Relaxed crystal structures

Sc2AsP (R-3m), relaxed in r2SCAN:
{"group": "R-3m", "cell": {"a": 3.813, "c": 18.713}, "sites": [["As", "3a", 0, 0, 0], ["P", "3b", 0, 0, 0.5], ["Sc", "6c", 0, 0, 0.2475]]}

Li2Sc3AsS4 (R-3m), relaxed in r2SCAN:
{"group": "R-3m", "cell": {"a": 3.736, "c": 45.973}, "sites": [["As", "3a", 0, 0, 0], ["Sc", "3b", 0, 0, 0.5], ["Sc", "6c", 0, 0, 0.2974], ["Li", "6c", 0, 0, 0.101], ["S", "6c", 0, 0, 0.198], ["S", "6c", 0, 0, 0.4001]]}

Ca4ScAsS4 (I4/mmm), relaxed in r2SCAN:
{"group": "I4/mmm", "cell": {"a": 3.981, "c": 28.401}, "sites": [["Sc", "2a", 0, 0, 0], ["As", "2b", 0, 0, 0.5], ["S", "4e", 0, 0, 0.0972], ["Ca", "4e", 0, 0, 0.1991], ["S", "4e", 0, 0, 0.2998], ["Ca", "4e", 0, 0, 0.3997]]}

Ca4ScAsS4 (P4/nmm), relaxed in r2SCAN:
{"group": "P4/nmm", "origin": 2, "cell": {"a": 3.989, "c": 28.324}, "sites": [["Sc", "2c", 0.25, 0.25, 0.0489], ["S", "2c", 0.25, 0.25, 0.1457], ["Ca", "2c", 0.25, 0.25, 0.2475], ["S", "2c", 0.25, 0.25, 0.3486], ["Ca", "2c", 0.25, 0.25, 0.4495], ["S", "2c", 0.25, 0.25, 0.5504], ["Ca", "2c", 0.25, 0.25, 0.6513], ["S", "2c", 0.25, 0.25, 0.7519], ["Ca", "2c", 0.25, 0.25, 0.8524], ["As", "2c", 0.25, 0.25, 0.9536]]}

Li2Al3AsS4 (I-4m2), relaxed in r2SCAN:
{"group": "I-4m2", "cell": {"a": 3.784, "c": 28.314}, "sites": [["As", "2a", 0, 0, 0], ["Al", "2c", 0, 0.5, 0.25], ["Al", "4f", 0, 0.5, 0.0523], ["Li", "4f", 0, 0.5, 0.8486], ["S", "4e", 0, 0, 0.4017], ["S", "4e", 0, 0, 0.2045]]}

Li2Sc3AsS4 (R-3m), relaxed in r2SCAN:
{"group": "R-3m", "cell": {"a": 3.765, "c": 48.752}, "sites": [["As", "3a", 0, 0, 0], ["Sc", "3b", 0, 0, 0.5], ["Sc", "6c", 0, 0, 0.3668], ["Li", "6c", 0, 0, 0.0913], ["S", "6c", 0, 0, 0.2705], ["S", "6c", 0, 0, 0.1379]]}

Li2Sc3AsS4 (R-3m), relaxed in r2SCAN:
{"group": "R-3m", "cell": {"a": 3.704, "c": 47.227}, "sites": [["As", "3a", 0, 0, 0], ["Sc", "3b", 0, 0, 0.5], ["Sc", "6c", 0, 0, 0.3684], ["Li", "6c", 0, 0, 0.4341], ["S", "6c", 0, 0, 0.2674], ["S", "6c", 0, 0, 0.1355]]}
